Relaxed structures: Fm-3m KH(100) on P-43m Cu3NbS4(100)

4 cells of KH(100) on 2 of Cu3NbS4(100), with [01-1] along [011]; the film is strained by −3.1% and −3.1% in the plane and +0.6% along its normal. The learned potential PET-MAD placed the film on the substrate, for up to three pairs of terminations. DFT then relaxed up to 6 Å on each side of the interface, with the rest of the substrate held and the rest of the film rigid, and the same atoms of each slab alone.

The interface (24 Cu, 28 H, 28 K, 8 Nb and 32 S atoms), relaxed in r2SCAN+rVV10:
120
Lattice="5.4478 5.4478 0 -5.4478 5.4478 0 0 0 53.76" pbc="T T F"
Cu 2.723 2.729 6.894
S 1.376 1.378 8.054
S -1.334 4.114 8.057
S 1.337 6.786 8.055
S -1.372 9.522 8.053
Nb -2.721 2.725 9.238
Nb 2.727 2.726 9.422
Cu 0 2.785 9.386
Cu -2.665 5.447 9.384
Cu 2.659 5.452 9.386
Cu 0.005 8.108 9.388
S 4.041 6.854 10.638
S 1.407 9.488 10.639
S 1.392 4.055 10.742
S -1.394 6.839 10.744
Cu -2.723 2.725 12.035
Cu 2.723 2.725 12.108
S 1.389 1.389 13.46
S -1.389 4.059 13.46
S 4.058 4.059 13.46
S 1.389 6.837 13.46
Nb -2.724 2.724 14.795
Cu 0 2.724 14.795
Nb 2.724 2.724 14.795
Cu -2.724 5.448 14.795
Cu 2.724 5.448 14.795
Cu 0 8.172 14.795
S -1.389 1.389 16.129
S -4.059 4.059 16.129
S 1.389 4.059 16.129
S -1.389 6.837 16.129
Cu -2.724 2.724 17.518
Cu 2.724 2.724 17.518
S 1.389 1.389 18.908
S -1.389 4.059 18.908
S 4.058 4.059 18.908
S 1.389 6.837 18.908
Nb -2.724 2.724 20.242
Cu 0 2.724 20.242
Nb 2.724 2.724 20.242
Cu -2.724 5.448 20.242
Cu 2.724 5.448 20.242
Cu 0 8.172 20.242
S -1.389 1.389 21.577
S -4.059 4.059 21.577
S 1.389 4.059 21.577
S -1.389 6.837 21.577
Cu 2.722 8.171 22.925
Cu 2.722 2.723 23.001
S -1.39 4.063 24.282
S 1.381 6.834 24.282
S 1.401 1.406 24.386
S 4.038 4.043 24.387
Cu -0.002 2.782 25.632
Cu 2.661 5.445 25.632
Cu -2.671 5.451 25.632
Cu -0.008 8.114 25.632
Nb 2.719 8.172 25.61
Nb 2.719 2.724 25.782
S 1.324 4.12 26.967
S -1.333 6.777 26.967
S 4.035 6.856 26.987
S 1.402 9.489 26.987
Cu 2.717 8.171 28.273
H 2.716 8.171 29.807
K 0.149 2.727 29.886
K 2.712 5.291 29.887
K -2.727 5.603 29.888
K -0.163 8.166 29.886
H -0.008 5.446 30.121
H 5.44 5.447 30.083
H 2.716 2.723 30.227
H -0.036 2.722 32.77
H -2.732 5.418 32.77
K -0.006 5.447 32.819
K 5.441 5.448 32.805
H 2.719 5.478 32.77
H 0.024 8.173 32.77
K 2.718 8.172 32.839
K 2.718 2.724 32.875
K -0.006 2.725 35.653
H 2.717 2.725 35.653
K -2.73 5.449 35.653
H -0.006 5.449 35.653
K 2.718 5.449 35.653
H 5.441 5.448 35.653
K -0.006 8.172 35.653
H 2.717 8.172 35.653
H -0.006 2.725 38.482
K 2.717 2.725 38.482
H -2.73 5.449 38.482
K -0.006 5.449 38.482
H 2.718 5.449 38.482
K 5.441 5.448 38.482
H -0.006 8.172 38.482
K 2.717 8.172 38.482
K -0.006 2.725 41.311
H 2.717 2.725 41.311
K -2.73 5.449 41.311
H -0.006 5.449 41.311
K 2.718 5.449 41.311
H 5.441 5.448 41.311
K -0.006 8.172 41.311
H 2.717 8.172 41.311
K -0.003 0.005 44.121
K -2.727 2.728 44.121
H -0.006 2.73 44.122
K 2.72 2.729 44.121
H -2.73 5.454 44.122
K -0.003 5.452 44.121
H 2.718 5.454 44.122
H -0.006 8.178 44.122
H 2.704 2.72 46.91
H -0.02 5.444 46.91
H 5.428 5.444 46.91
H 2.704 8.168 46.91
K -0.012 2.724 46.967
K -2.736 5.447 46.967
K 2.712 5.447 46.967
K -0.012 8.171 46.967

The strained slab of Fm-3m KH(100) alone (28 H and 28 K atoms), relaxed in r2SCAN+rVV10:
56
Lattice="5.4478 5.4478 0 -5.4478 5.4478 0 0 0 30.24" pbc="T T F"
K -0.008 2.727 6.637
K -2.729 5.448 6.632
K 2.717 5.449 6.631
K -0.007 8.174 6.636
H 2.71 2.721 6.679
H -0.013 5.446 6.697
H 5.435 5.446 6.698
H 2.711 8.169 6.695
K -0.002 0.003 9.489
K -2.727 2.726 9.48
H -0.007 2.726 9.487
K 2.721 2.726 9.493
H -2.731 5.45 9.486
H 2.716 5.448 9.486
K -0.002 5.451 9.492
H -0.009 8.174 9.487
H 0.002 0.006 12.295
H -2.722 2.73 12.295
K 0.002 2.73 12.295
H 2.726 2.73 12.295
K -2.722 5.454 12.295
H 0.002 5.454 12.295
K 2.726 5.454 12.295
K 0.002 8.178 12.295
K 0.002 0.006 15.124
K -2.722 2.73 15.124
H 0.002 2.73 15.124
K 2.726 2.73 15.124
H -2.722 5.454 15.124
K 0.002 5.454 15.124
H 2.726 5.454 15.124
H 0.002 8.178 15.124
H 0.002 0.006 17.953
H -2.722 2.73 17.953
K 0.002 2.73 17.953
H 2.726 2.73 17.953
K -2.722 5.454 17.953
H 0.002 5.454 17.953
K 2.726 5.454 17.953
K 0.002 8.178 17.953
K 0.005 0.01 20.764
K -2.719 2.734 20.764
H 0.002 2.735 20.764
K 2.729 2.734 20.764
H -2.722 5.459 20.764
K 0.005 5.458 20.764
H 2.726 5.459 20.764
H 0.002 8.183 20.764
K -0.004 2.729 23.609
H 2.712 2.725 23.552
H -0.012 5.449 23.552
H 5.436 5.449 23.552
K -2.728 5.453 23.609
K 2.72 5.452 23.609
K -0.004 8.176 23.609
H 2.712 8.173 23.552
